Relaxed surfaces of Ti3O (P312)

Miller indices refer to the conventional cell with roughly a = 5.1 Å, c = 14.2 Å. A slab's termination, or an adsorbate's site, needn't be the most stable one. Unless it was free, the lattice is the bulk crystal's, which may come from another functional.

A (11-23) slab (24 O and 72 Ti atoms), relaxed in r2SCAN:
96
Lattice="8.8872 0 0 -4.4436 16.1697 0 0 0 21.8093" pbc="T T F"
O 0.021 6.598 7.349
O 5.902 6.59 7.348
O 4.431 1.213 7.357
O 7.426 1.221 7.365
Ti 4.425 5.103 7.448
Ti 0.008 10.507 7.448
Ti 5.908 10.489 7.443
O 1.463 12.01 7.367
O 4.459 11.995 7.359
Ti -1.471 15.881 7.446
Ti 1.48 5.103 7.452
Ti 7.416 5.174 7.462
Ti 2.957 10.584 7.481
Ti 4.473 15.901 7.452
Ti 1.481 15.963 7.463
Ti -0.08 2.712 7.745
Ti 3.046 2.693 7.739
Ti 1.387 8.103 7.746
Ti 4.533 8.091 7.746
Ti -3.042 13.478 7.735
Ti 0.082 13.504 7.741
Ti 5.921 2.675 7.835
Ti -1.484 8.046 7.81
Ti 2.968 13.468 7.836
Ti 4.41 0.949 9.59
Ti 7.433 0.929 9.58
Ti 1.481 0.973 9.638
Ti 0.026 6.343 9.588
Ti 5.895 6.314 9.571
Ti 2.957 6.364 9.625
Ti -1.479 11.733 9.62
Ti 1.468 11.742 9.588
Ti 4.465 11.734 9.588
O 0.011 2.454 9.789
O 2.943 2.459 9.793
O 4.431 7.845 9.788
O 1.497 7.851 9.786
O -2.943 13.235 9.786
O -0.019 13.234 9.782
Ti 1.481 3.957 9.932
Ti 2.962 9.345 9.931
Ti -1.485 14.74 9.923
Ti 4.392 3.958 9.955
Ti 7.448 3.96 9.953
Ti 0.032 9.349 9.964
Ti 5.895 9.345 9.959
Ti 1.435 14.746 9.961
Ti 4.494 14.745 9.959
Ti 1.435 7.53 11.849
Ti 0.032 12.927 11.846
Ti -0.052 2.147 11.854
Ti 3.004 2.146 11.856
Ti 5.925 2.148 11.877
Ti -1.485 7.535 11.886
Ti 4.494 7.53 11.851
Ti -2.992 12.93 11.851
Ti 2.962 12.931 11.878
O 7.387 3.647 12.017
O 4.454 3.652 12.021
O -0.019 9.041 12.027
O 5.945 9.041 12.023
O 1.497 14.425 12.023
O 4.431 14.43 12.021
Ti 5.925 5.132 12.171
Ti -0.033 5.157 12.219
Ti 2.989 5.176 12.229
Ti -1.479 10.543 12.19
Ti 1.468 10.533 12.221
Ti 4.465 10.542 12.221
Ti 0.026 15.932 12.221
Ti 2.957 15.912 12.184
Ti -2.993 15.961 12.238
Ti 1.478 3.43 13.974
Ti 2.968 8.807 13.973
Ti -1.484 14.229 13.999
Ti 4.363 3.393 14.064
Ti 7.489 3.413 14.07
Ti 0.082 8.772 14.069
Ti 5.845 8.798 14.074
Ti 1.387 14.172 14.063
Ti 4.533 14.184 14.063
Ti 2.972 0.932 14.348
Ti 1.481 6.312 14.346
Ti 2.957 11.691 14.328
Ti -0.018 1.002 14.361
Ti 5.924 1.003 14.358
O 2.983 4.884 14.444
Ti -1.471 6.394 14.363
Ti 4.473 6.375 14.357
O 1.463 10.266 14.442
O 4.459 10.28 14.45
Ti -2.98 11.787 14.366
Ti 0.008 11.769 14.361
O -0.013 4.893 14.452
O -2.985 15.685 14.461
O 0.021 15.677 14.46

A (11-23) slab with H added as an adsorbate (1 H, 24 O and 72 Ti atoms), relaxed in r2SCAN with the first 48 atoms held:
97
Lattice="8.8872 0 0 -4.4436 16.1697 0 0 0 21.8093" pbc="T T F"
O 4.431 1.213 6.107
O 7.426 1.221 6.115
O 0.021 6.598 6.099
O 5.902 6.59 6.098
O 1.463 12.01 6.117
O 4.459 11.995 6.109
Ti 1.48 5.103 6.202
Ti 4.425 5.103 6.198
Ti 7.416 5.174 6.212
Ti 0.008 10.507 6.198
Ti 5.908 10.489 6.193
Ti 2.957 10.584 6.231
Ti -1.471 15.881 6.196
Ti 4.473 15.901 6.202
Ti 1.481 15.963 6.213
Ti -0.08 2.712 6.495
Ti 3.046 2.693 6.489
Ti 1.387 8.103 6.496
Ti 4.533 8.091 6.496
Ti -3.042 13.478 6.485
Ti 0.082 13.504 6.491
Ti 5.921 2.675 6.585
Ti -1.484 8.046 6.56
Ti 2.968 13.468 6.586
Ti 4.41 0.949 8.34
Ti 7.433 0.929 8.33
Ti 0.026 6.343 8.338
Ti 5.895 6.314 8.321
Ti 1.468 11.742 8.338
Ti 4.465 11.734 8.338
Ti 1.481 0.973 8.388
Ti 2.957 6.364 8.375
Ti -1.479 11.733 8.37
O 0.011 2.454 8.539
O 2.943 2.459 8.543
O 4.431 7.845 8.538
O 1.497 7.851 8.536
O -2.943 13.235 8.536
O -0.019 13.234 8.532
Ti 1.481 3.957 8.682
Ti 4.392 3.958 8.705
Ti 7.448 3.96 8.703
Ti 0.032 9.349 8.714
Ti 2.962 9.345 8.681
Ti 5.895 9.345 8.709
Ti -1.485 14.74 8.673
Ti 1.435 14.746 8.711
Ti 4.494 14.745 8.709
Ti -0.047 2.141 10.603
Ti 3 2.148 10.601
Ti 5.923 2.145 10.634
Ti -1.483 7.537 10.636
Ti 1.439 7.53 10.596
Ti 4.495 7.527 10.6
Ti -2.992 12.928 10.601
Ti 0.031 12.925 10.596
Ti 2.961 12.928 10.626
O 4.457 3.648 10.767
O 7.393 3.648 10.776
O -0.02 9.039 10.776
O 5.944 9.039 10.773
O 1.496 14.424 10.774
O 4.429 14.428 10.77
Ti 5.931 5.126 10.927
Ti -1.48 10.541 10.942
Ti 2.957 15.908 10.937
Ti -0.027 5.158 10.961
Ti 2.997 5.175 10.984
Ti 1.465 10.531 10.972
Ti 4.464 10.54 10.971
Ti 0.022 15.931 10.969
Ti -2.989 15.955 10.982
Ti 1.477 3.427 12.729
Ti 2.967 8.804 12.722
Ti -1.485 14.229 12.744
Ti 4.35 3.389 12.807
Ti 7.485 3.399 12.816
Ti 0.083 8.767 12.817
Ti 5.842 8.792 12.824
Ti 1.394 14.17 12.813
Ti 4.526 14.18 12.812
Ti 2.967 0.937 13.093
Ti -0.012 0.98 13.126
Ti 5.908 0.983 13.136
Ti 1.478 6.309 13.093
Ti -1.478 6.379 13.107
Ti 4.469 6.372 13.114
Ti 2.955 11.688 13.079
Ti -2.982 11.783 13.116
Ti 0.008 11.765 13.11
O -0.018 4.889 13.182
O 2.977 4.88 13.2
O 1.461 10.263 13.194
O 4.457 10.278 13.2
O -2.992 15.692 13.2
O 0.021 15.683 13.202
H 7.393 1.883 14.019

A (11-23) slab with H added as an adsorbate (1 H, 24 O and 72 Ti atoms), relaxed in r2SCAN with the first 48 atoms held:
97
Lattice="8.8872 0 0 -4.4436 16.1697 0 0 0 21.8093" pbc="T T F"
O 4.431 1.213 6.107
O 7.426 1.221 6.115
O 0.021 6.598 6.099
O 5.902 6.59 6.098
O 1.463 12.01 6.117
O 4.459 11.995 6.109
Ti 1.48 5.103 6.202
Ti 4.425 5.103 6.198
Ti 7.416 5.174 6.212
Ti 0.008 10.507 6.198
Ti 5.908 10.489 6.193
Ti 2.957 10.584 6.231
Ti -1.471 15.881 6.196
Ti 4.473 15.901 6.202
Ti 1.481 15.963 6.213
Ti -0.08 2.712 6.495
Ti 3.046 2.693 6.489
Ti 1.387 8.103 6.496
Ti 4.533 8.091 6.496
Ti -3.042 13.478 6.485
Ti 0.082 13.504 6.491
Ti 5.921 2.675 6.585
Ti -1.484 8.046 6.56
Ti 2.968 13.468 6.586
Ti 4.41 0.949 8.34
Ti 7.433 0.929 8.33
Ti 0.026 6.343 8.338
Ti 5.895 6.314 8.321
Ti 1.468 11.742 8.338
Ti 4.465 11.734 8.338
Ti 1.481 0.973 8.388
Ti 2.957 6.364 8.375
Ti -1.479 11.733 8.37
O 0.011 2.454 8.539
O 2.943 2.459 8.543
O 4.431 7.845 8.538
O 1.497 7.851 8.536
O -2.943 13.235 8.536
O -0.019 13.234 8.532
Ti 1.481 3.957 8.682
Ti 4.392 3.958 8.705
Ti 7.448 3.96 8.703
Ti 0.032 9.349 8.714
Ti 2.962 9.345 8.681
Ti 5.895 9.345 8.709
Ti -1.485 14.74 8.673
Ti 1.435 14.746 8.711
Ti 4.494 14.745 8.709
Ti -0.053 2.142 10.602
Ti 3.004 2.144 10.607
Ti 5.925 2.145 10.625
Ti -1.484 7.534 10.634
Ti 1.436 7.53 10.599
Ti 4.494 7.531 10.601
Ti -2.989 12.928 10.6
Ti 0.028 12.925 10.596
Ti 2.962 12.939 10.604
O 4.456 3.648 10.77
O 7.387 3.644 10.767
O -0.018 9.041 10.775
O 5.944 9.041 10.771
O 1.483 14.422 10.782
O 4.444 14.427 10.779
Ti 5.927 5.132 10.922
Ti -1.479 10.537 10.932
Ti 2.955 15.902 10.929
Ti -0.032 5.154 10.968
Ti 2.993 5.175 10.982
Ti 1.464 10.545 10.977
Ti 4.469 10.553 10.977
Ti 0.022 15.935 10.968
Ti -2.99 15.962 10.985
Ti 1.48 3.424 12.723
Ti 2.97 8.815 12.721
Ti 4.363 3.386 12.814
Ti 7.491 3.406 12.819
Ti 0.087 8.772 12.816
Ti 5.843 8.798 12.822
Ti 1.443 14.144 12.829
Ti -1.484 14.221 12.768
Ti 4.476 14.16 12.826
Ti 2.972 0.92 13.095
Ti -0.016 0.993 13.108
Ti 5.925 0.991 13.101
Ti 1.484 6.312 13.095
Ti -1.466 6.394 13.112
Ti 4.475 6.375 13.107
Ti 2.955 11.723 13.125
Ti -2.964 11.772 13.11
Ti -0.008 11.755 13.107
O -0.01 4.89 13.201
O 2.985 4.882 13.196
O 1.472 10.276 13.19
O 4.452 10.292 13.197
O -2.999 15.662 13.193
O 0.036 15.655 13.189
H 2.957 13.481 13.899

A (11-23) slab with N added as an adsorbate (1 N, 24 O and 72 Ti atoms), relaxed in r2SCAN with the first 48 atoms held:
97
Lattice="8.8872 0 0 -4.4436 16.1697 0 0 0 21.8093" pbc="T T F"
O 4.431 1.213 6.107
O 7.426 1.221 6.115
O 0.021 6.598 6.099
O 5.902 6.59 6.098
O 1.463 12.01 6.117
O 4.459 11.995 6.109
Ti 1.48 5.103 6.202
Ti 4.425 5.103 6.198
Ti 7.416 5.174 6.212
Ti 0.008 10.507 6.198
Ti 5.908 10.489 6.193
Ti 2.957 10.584 6.231
Ti -1.471 15.881 6.196
Ti 4.473 15.901 6.202
Ti 1.481 15.963 6.213
Ti -0.08 2.712 6.495
Ti 3.046 2.693 6.489
Ti 1.387 8.103 6.496
Ti 4.533 8.091 6.496
Ti -3.042 13.478 6.485
Ti 0.082 13.504 6.491
Ti 5.921 2.675 6.585
Ti -1.484 8.046 6.56
Ti 2.968 13.468 6.586
Ti 4.41 0.949 8.34
Ti 7.433 0.929 8.33
Ti 0.026 6.343 8.338
Ti 5.895 6.314 8.321
Ti 1.468 11.742 8.338
Ti 4.465 11.734 8.338
Ti 1.481 0.973 8.388
Ti 2.957 6.364 8.375
Ti -1.479 11.733 8.37
O 0.011 2.454 8.539
O 2.943 2.459 8.543
O 4.431 7.845 8.538
O 1.497 7.851 8.536
O -2.943 13.235 8.536
O -0.019 13.234 8.532
Ti 1.481 3.957 8.682
Ti 4.392 3.958 8.705
Ti 7.448 3.96 8.703
Ti 0.032 9.349 8.714
Ti 2.962 9.345 8.681
Ti 5.895 9.345 8.709
Ti -1.485 14.74 8.673
Ti 1.435 14.746 8.711
Ti 4.494 14.745 8.709
Ti -0.063 2.14 10.615
Ti 3.014 2.138 10.617
Ti 5.92 2.117 10.612
Ti -1.48 7.539 10.648
Ti 1.438 7.544 10.6
Ti 4.486 7.53 10.607
Ti -2.992 12.927 10.602
Ti 0.031 12.92 10.597
Ti 2.963 12.924 10.624
O 7.368 3.648 10.771
O 4.465 3.654 10.777
O -0.024 9.038 10.773
O 5.945 9.034 10.768
O 1.496 14.415 10.771
O 4.43 14.423 10.769
Ti 5.923 5.152 10.926
Ti 2.956 15.897 10.933
Ti -0.029 5.166 10.953
Ti 2.978 5.183 10.965
Ti -1.484 10.536 10.953
Ti 1.453 10.536 10.978
Ti 4.462 10.532 10.971
Ti 0.013 15.912 10.964
Ti -3 15.959 10.989
Ti 1.474 3.434 12.729
Ti 2.954 8.827 12.728
Ti 4.421 3.483 12.811
Ti 7.412 3.483 12.813
Ti 0.08 8.799 12.819
Ti 5.846 8.803 12.815
Ti -1.485 14.225 12.751
Ti 1.388 14.17 12.814
Ti 4.531 14.18 12.812
Ti 2.969 0.918 13.095
Ti -0.035 0.983 13.11
Ti 5.92 0.991 13.07
N 5.916 4.887 13.128
Ti -1.51 6.31 13.127
Ti 1.461 6.332 13.09
Ti 4.462 6.318 13.133
Ti 2.958 11.69 13.08
Ti -2.98 11.773 13.117
Ti 0.003 11.767 13.118
O -0.006 4.898 13.189
O 2.949 4.898 13.183
O 1.464 10.274 13.211
O 4.454 10.273 13.203
O -2.992 15.682 13.208
O 0.018 15.675 13.208

A (11-23) slab with N added as an adsorbate (1 N, 24 O and 72 Ti atoms), relaxed in r2SCAN with the first 48 atoms held:
97
Lattice="8.8872 0 0 -4.4436 16.1697 0 0 0 21.8093" pbc="T T F"
O 4.431 1.213 6.107
O 7.426 1.221 6.115
O 0.021 6.598 6.099
O 5.902 6.59 6.098
O 1.463 12.01 6.117
O 4.459 11.995 6.109
Ti 1.48 5.103 6.202
Ti 4.425 5.103 6.198
Ti 7.416 5.174 6.212
Ti 0.008 10.507 6.198
Ti 5.908 10.489 6.193
Ti 2.957 10.584 6.231
Ti -1.471 15.881 6.196
Ti 4.473 15.901 6.202
Ti 1.481 15.963 6.213
Ti -0.08 2.712 6.495
Ti 3.046 2.693 6.489
Ti 1.387 8.103 6.496
Ti 4.533 8.091 6.496
Ti -3.042 13.478 6.485
Ti 0.082 13.504 6.491
Ti 5.921 2.675 6.585
Ti -1.484 8.046 6.56
Ti 2.968 13.468 6.586
Ti 4.41 0.949 8.34
Ti 7.433 0.929 8.33
Ti 0.026 6.343 8.338
Ti 5.895 6.314 8.321
Ti 1.468 11.742 8.338
Ti 4.465 11.734 8.338
Ti 1.481 0.973 8.388
Ti 2.957 6.364 8.375
Ti -1.479 11.733 8.37
O 0.011 2.454 8.539
O 2.943 2.459 8.543
O 4.431 7.845 8.538
O 1.497 7.851 8.536
O -2.943 13.235 8.536
O -0.019 13.234 8.532
Ti 1.481 3.957 8.682
Ti 4.392 3.958 8.705
Ti 7.448 3.96 8.703
Ti 0.032 9.349 8.714
Ti 2.962 9.345 8.681
Ti 5.895 9.345 8.709
Ti -1.485 14.74 8.673
Ti 1.435 14.746 8.711
Ti 4.494 14.745 8.709
Ti -0.055 2.141 10.599
Ti 3.007 2.139 10.601
Ti 5.923 2.151 10.625
Ti 1.434 7.532 10.599
Ti 4.497 7.53 10.613
Ti -2.992 12.929 10.596
Ti 0.029 12.93 10.593
Ti 2.967 12.931 10.628
Ti -1.485 7.54 10.666
O 7.385 3.647 10.77
O 4.456 3.651 10.775
O -0.03 9.037 10.76
O 5.942 9.066 10.784
O 1.498 14.423 10.769
O 4.431 14.431 10.77
Ti 5.927 5.143 10.931
Ti -1.474 10.545 10.944
Ti 4.457 10.547 10.949
Ti 2.955 15.914 10.934
Ti -0.033 5.155 10.972
Ti 2.988 5.173 10.982
Ti 1.453 10.533 10.976
Ti 0.026 15.932 10.967
Ti -2.995 15.962 10.988
Ti 1.477 3.411 12.715
Ti 2.942 8.807 12.67
Ti -1.486 14.224 12.747
Ti 4.352 3.371 12.811
Ti 7.501 3.386 12.817
Ti 0.145 8.78 12.791
Ti 1.388 14.171 12.809
Ti 4.532 14.185 12.813
Ti 5.847 8.742 12.855
Ti 2.974 0.925 13.097
Ti -0.019 0.993 13.113
Ti 5.922 0.994 13.104
Ti 1.471 6.313 13.089
O 4.471 10.283 13.136
Ti 2.96 11.698 13.072
Ti -2.985 11.797 13.113
Ti 0.012 11.771 13.107
O -0.002 4.863 13.19
O 2.962 4.86 13.185
Ti -1.466 6.371 13.2
Ti 4.44 6.353 13.204
O 1.481 10.278 13.206
O -2.983 15.681 13.21
O 0.02 15.672 13.209
N 5.937 7.216 14.006

A (11-23) slab (24 O and 72 Ti atoms), relaxed in HSE06+D4 with the first 48 atoms held:
96
Lattice="8.8872 0 0 -4.4436 16.1697 0 0 0 21.8093" pbc="T T F"
O 4.431 1.213 6.107
O 7.426 1.221 6.115
O 0.021 6.598 6.099
O 5.902 6.59 6.098
O 1.463 12.01 6.117
O 4.459 11.995 6.109
Ti 1.48 5.103 6.202
Ti 4.425 5.103 6.198
Ti 7.416 5.174 6.212
Ti 0.008 10.507 6.198
Ti 5.908 10.489 6.193
Ti 2.957 10.584 6.231
Ti -1.471 15.881 6.196
Ti 4.473 15.901 6.202
Ti 1.481 15.963 6.213
Ti -0.08 2.712 6.495
Ti 3.046 2.693 6.489
Ti 1.387 8.103 6.496
Ti 4.533 8.091 6.496
Ti -3.042 13.478 6.485
Ti 0.082 13.504 6.491
Ti 5.921 2.675 6.585
Ti -1.484 8.046 6.56
Ti 2.968 13.468 6.586
Ti 4.41 0.949 8.34
Ti 7.433 0.929 8.33
Ti 0.026 6.343 8.338
Ti 5.895 6.314 8.321
Ti 1.468 11.742 8.338
Ti 4.465 11.734 8.338
Ti 1.481 0.973 8.388
Ti 2.957 6.364 8.375
Ti -1.479 11.733 8.37
O 0.011 2.454 8.539
O 2.943 2.459 8.543
O 4.431 7.845 8.538
O 1.497 7.851 8.536
O -2.943 13.235 8.536
O -0.019 13.234 8.532
Ti 1.481 3.957 8.682
Ti 4.392 3.958 8.705
Ti 7.448 3.96 8.703
Ti 0.032 9.349 8.714
Ti 2.962 9.345 8.681
Ti 5.895 9.345 8.709
Ti -1.485 14.74 8.673
Ti 1.435 14.746 8.711
Ti 4.494 14.745 8.709
Ti -0.071 2.145 10.571
Ti 3.019 2.137 10.577
Ti 5.925 2.151 10.602
Ti -1.484 7.539 10.612
Ti 1.418 7.519 10.569
Ti 4.513 7.528 10.568
Ti -3.004 12.931 10.569
Ti 0.045 12.927 10.565
Ti 2.964 12.928 10.616
O 4.465 3.654 10.743
O 7.377 3.653 10.745
O 1.506 14.429 10.747
O 4.421 14.436 10.743
O -0.033 9.049 10.75
O 5.958 9.051 10.751
Ti 5.928 5.142 10.887
Ti -0.044 5.164 10.926
Ti 3.011 5.194 10.946
Ti 1.459 10.538 10.933
Ti -1.48 10.568 10.907
Ti 4.469 10.551 10.926
Ti 0.031 15.938 10.93
Ti 2.954 15.913 10.9
Ti -3.008 15.983 10.954
Ti 1.474 3.415 12.638
Ti 2.969 8.797 12.633
Ti -1.483 14.216 12.662
Ti 4.325 3.385 12.765
Ti 7.515 3.39 12.783
Ti 0.118 8.76 12.768
Ti 5.819 8.778 12.783
Ti 1.373 14.155 12.774
Ti 4.551 14.178 12.77
Ti 2.957 11.701 13.028
Ti 2.973 0.94 13.052
Ti -0.012 1.026 13.067
Ti 5.909 1.025 13.052
O -0.012 4.902 13.117
O 2.974 4.89 13.13
Ti 1.478 6.322 13.052
Ti -1.458 6.411 13.053
Ti 4.463 6.4 13.065
O 1.463 10.275 13.119
O 4.453 10.288 13.116
Ti -2.997 11.81 13.07
Ti 0.019 11.791 13.069
O -2.983 15.689 13.143
O 0.024 15.686 13.131

A (11-23) slab with H added as an adsorbate (1 H, 24 O and 72 Ti atoms), relaxed in HSE06+D4 with the first 48 atoms held:
97
Lattice="8.8872 0 0 -4.4436 16.1697 0 0 0 21.8093" pbc="T T F"
O 4.431 1.213 6.107
O 7.426 1.221 6.115
O 0.021 6.598 6.099
O 5.902 6.59 6.098
O 1.463 12.01 6.117
O 4.459 11.995 6.109
Ti 1.48 5.103 6.202
Ti 4.425 5.103 6.198
Ti 7.416 5.174 6.212
Ti 0.008 10.507 6.198
Ti 5.908 10.489 6.193
Ti 2.957 10.584 6.231
Ti -1.471 15.881 6.196
Ti 4.473 15.901 6.202
Ti 1.481 15.963 6.213
Ti -0.08 2.712 6.495
Ti 3.046 2.693 6.489
Ti 1.387 8.103 6.496
Ti 4.533 8.091 6.496
Ti -3.042 13.478 6.485
Ti 0.082 13.504 6.491
Ti 5.921 2.675 6.585
Ti -1.484 8.046 6.56
Ti 2.968 13.468 6.586
Ti 4.41 0.949 8.34
Ti 7.433 0.929 8.33
Ti 0.026 6.343 8.338
Ti 5.895 6.314 8.321
Ti 1.468 11.742 8.338
Ti 4.465 11.734 8.338
Ti 1.481 0.973 8.388
Ti 2.957 6.364 8.375
Ti -1.479 11.733 8.37
O 0.011 2.454 8.539
O 2.943 2.459 8.543
O 4.431 7.845 8.538
O 1.497 7.851 8.536
O -2.943 13.235 8.536
O -0.019 13.234 8.532
Ti 1.481 3.957 8.682
Ti 4.392 3.958 8.705
Ti 7.448 3.96 8.703
Ti 0.032 9.349 8.714
Ti 2.962 9.345 8.681
Ti 5.895 9.345 8.709
Ti -1.485 14.74 8.673
Ti 1.435 14.746 8.711
Ti 4.494 14.745 8.709
Ti -0.068 2.142 10.57
Ti 3.02 2.141 10.573
Ti 5.925 2.151 10.609
Ti -1.487 7.544 10.612
Ti 1.422 7.522 10.568
Ti 4.513 7.526 10.57
Ti -3.004 12.932 10.571
Ti 0.044 12.926 10.566
Ti 2.962 12.928 10.616
O 4.46 3.655 10.741
O 1.501 14.43 10.749
O 4.422 14.436 10.742
O 7.393 3.659 10.757
O -0.034 9.047 10.75
O 5.955 9.051 10.752
Ti 5.933 5.126 10.885
Ti -0.035 5.176 10.911
Ti 3.014 5.19 10.943
Ti 1.459 10.535 10.935
Ti -1.481 10.566 10.907
Ti 4.466 10.551 10.928
Ti 0.029 15.938 10.929
Ti 2.955 15.904 10.9
Ti -3.004 15.976 10.944
Ti 2.967 8.79 12.64
Ti 1.475 3.407 12.651
Ti -1.485 14.22 12.663
Ti 4.353 3.377 12.766
Ti 7.479 3.39 12.788
Ti 0.12 8.75 12.767
Ti 5.814 8.776 12.782
Ti 1.384 14.154 12.776
Ti 4.535 14.172 12.771
Ti -1.467 6.399 13.048
Ti 2.953 11.695 13.03
Ti 0.001 1.007 13.069
Ti 2.966 0.95 13.052
Ti 5.881 1.011 13.08
O -0.024 4.895 13.084
O 2.974 4.873 13.125
Ti 1.482 6.32 13.051
Ti 4.467 6.393 13.071
O 1.457 10.27 13.123
O 4.452 10.284 13.12
Ti -2.999 11.81 13.071
Ti 0.018 11.789 13.065
O -2.998 15.7 13.13
O 0.02 15.687 13.13
H 7.383 1.88 13.959

A (11-23) slab with N added as an adsorbate (1 N, 24 O and 72 Ti atoms), relaxed in HSE06+D4 with the first 48 atoms held:
97
Lattice="8.8872 0 0 -4.4436 16.1697 0 0 0 21.8093" pbc="T T F"
O 4.431 1.213 6.107
O 7.426 1.221 6.115
O 0.021 6.598 6.099
O 5.902 6.59 6.098
O 1.463 12.01 6.117
O 4.459 11.995 6.109
Ti 1.48 5.103 6.202
Ti 4.425 5.103 6.198
Ti 7.416 5.174 6.212
Ti 0.008 10.507 6.198
Ti 5.908 10.489 6.193
Ti 2.957 10.584 6.231
Ti -1.471 15.881 6.196
Ti 4.473 15.901 6.202
Ti 1.481 15.963 6.213
Ti -0.08 2.712 6.495
Ti 3.046 2.693 6.489
Ti 1.387 8.103 6.496
Ti 4.533 8.091 6.496
Ti -3.042 13.478 6.485
Ti 0.082 13.504 6.491
Ti 5.921 2.675 6.585
Ti -1.484 8.046 6.56
Ti 2.968 13.468 6.586
Ti 4.41 0.949 8.34
Ti 7.433 0.929 8.33
Ti 0.026 6.343 8.338
Ti 5.895 6.314 8.321
Ti 1.468 11.742 8.338
Ti 4.465 11.734 8.338
Ti 1.481 0.973 8.388
Ti 2.957 6.364 8.375
Ti -1.479 11.733 8.37
O 0.011 2.454 8.539
O 2.943 2.459 8.543
O 4.431 7.845 8.538
O 1.497 7.851 8.536
O -2.943 13.235 8.536
O -0.019 13.234 8.532
Ti 1.481 3.957 8.682
Ti 4.392 3.958 8.705
Ti 7.448 3.96 8.703
Ti 0.032 9.349 8.714
Ti 2.962 9.345 8.681
Ti 5.895 9.345 8.709
Ti -1.485 14.74 8.673
Ti 1.435 14.746 8.711
Ti 4.494 14.745 8.709
Ti -0.084 2.143 10.584
Ti 3.037 2.131 10.59
Ti 5.923 2.121 10.58
Ti -1.483 7.541 10.626
Ti 1.421 7.537 10.569
Ti 4.498 7.528 10.575
Ti -3.006 12.931 10.571
Ti 0.045 12.921 10.566
Ti 2.965 12.922 10.617
O 4.481 3.666 10.749
O 7.356 3.66 10.747
O -0.039 9.043 10.748
O 5.96 9.039 10.743
O 4.419 14.432 10.747
O 1.506 14.422 10.752
Ti -0.042 5.183 10.91
Ti 2.993 5.2 10.924
Ti 5.926 5.173 10.882
Ti 1.45 10.534 10.938
Ti 4.465 10.534 10.931
Ti -1.485 10.559 10.921
Ti 0.018 15.917 10.926
Ti 2.954 15.901 10.9
Ti -3.016 15.986 10.955
Ti 1.477 3.422 12.603
Ti 2.951 8.813 12.634
Ti -1.482 14.22 12.664
Ti 4.415 3.484 12.762
Ti 7.415 3.471 12.773
Ti 0.11 8.763 12.774
Ti 5.811 8.775 12.768
Ti 1.357 14.151 12.778
Ti 4.56 14.171 12.771
Ti 2.965 0.94 13.047
Ti 5.893 1.033 13.009
Ti 1.457 6.341 13.045
Ti 2.956 11.695 13.022
Ti -0.028 1.02 13.063
O -0.006 4.901 13.096
O 2.942 4.904 13.109
N 5.916 4.886 13.057
Ti -1.514 6.316 13.073
Ti 4.471 6.326 13.084
O 1.463 10.273 13.132
O 4.447 10.273 13.126
Ti -3.004 11.799 13.07
Ti 0.02 11.789 13.073
O -2.993 15.698 13.136
O 0.018 15.692 13.133

A (11-23) slab with CO added as an adsorbate (1 C, 25 O and 72 Ti atoms), relaxed in r2SCAN with the first 48 atoms held:
98
Lattice="8.8872 0 0 -4.4436 16.1697 0 0 0 21.8093" pbc="T T F"
O 4.431 1.213 6.107
O 7.426 1.221 6.115
O 0.021 6.598 6.099
O 5.902 6.59 6.098
O 1.463 12.01 6.117
O 4.459 11.995 6.109
Ti 1.48 5.103 6.202
Ti 4.425 5.103 6.198
Ti 7.416 5.174 6.212
Ti 0.008 10.507 6.198
Ti 5.908 10.489 6.193
Ti 2.957 10.584 6.231
Ti -1.471 15.881 6.196
Ti 4.473 15.901 6.202
Ti 1.481 15.963 6.213
Ti -0.08 2.712 6.495
Ti 3.046 2.693 6.489
Ti 1.387 8.103 6.496
Ti 4.533 8.091 6.496
Ti -3.042 13.478 6.485
Ti 0.082 13.504 6.491
Ti 5.921 2.675 6.585
Ti -1.484 8.046 6.56
Ti 2.968 13.468 6.586
Ti 4.41 0.949 8.34
Ti 7.433 0.929 8.33
Ti 0.026 6.343 8.338
Ti 5.895 6.314 8.321
Ti 1.468 11.742 8.338
Ti 4.465 11.734 8.338
Ti 1.481 0.973 8.388
Ti 2.957 6.364 8.375
Ti -1.479 11.733 8.37
O 0.011 2.454 8.539
O 2.943 2.459 8.543
O 4.431 7.845 8.538
O 1.497 7.851 8.536
O -2.943 13.235 8.536
O -0.019 13.234 8.532
Ti 1.481 3.957 8.682
Ti 4.392 3.958 8.705
Ti 7.448 3.96 8.703
Ti 0.032 9.349 8.714
Ti 2.962 9.345 8.681
Ti 5.895 9.345 8.709
Ti -1.485 14.74 8.673
Ti 1.435 14.746 8.711
Ti 4.494 14.745 8.709
Ti -0.052 2.145 10.602
Ti 5.924 2.149 10.626
Ti 3.003 2.151 10.604
Ti -1.482 7.518 10.634
Ti 1.427 7.52 10.6
Ti 4.5 7.52 10.599
Ti -3.013 12.927 10.615
Ti 0.054 12.926 10.61
Ti 2.963 12.941 10.616
O 7.388 3.644 10.768
O 4.455 3.65 10.768
O -0.022 9.047 10.775
O 5.949 9.046 10.773
O 1.506 14.433 10.761
O 4.423 14.436 10.759
Ti 5.926 5.124 10.917
Ti 1.472 10.542 10.933
Ti 4.463 10.554 10.931
Ti 2.96 15.921 10.923
Ti -0.023 5.143 10.966
Ti 2.996 5.177 10.98
Ti -1.478 10.564 11.027
Ti 0.031 15.932 10.971
Ti -2.992 15.957 10.988
Ti -1.48 14.277 12.634
Ti 1.478 3.424 12.723
Ti 2.967 8.785 12.696
Ti 4.364 3.388 12.814
Ti 7.487 3.407 12.823
Ti 0.044 8.802 12.806
Ti 5.89 8.819 12.813
Ti 1.423 14.189 12.808
Ti 4.51 14.197 12.805
Ti 2.975 0.924 13.084
Ti -0.016 0.995 13.109
Ti 5.928 1 13.105
Ti 1.489 6.293 13.1
Ti -1.463 6.384 13.102
Ti 4.488 6.354 13.103
O 1.524 10.274 13.121
O 4.412 10.283 13.126
Ti 2.969 11.744 13.057
O -0.01 4.885 13.196
O 2.989 4.875 13.193
Ti -3.016 11.691 13.195
Ti 0.071 11.686 13.192
O -2.983 15.678 13.195
O 0.028 15.672 13.191
C -1.473 10.185 13.355
O -1.471 11.357 14.326
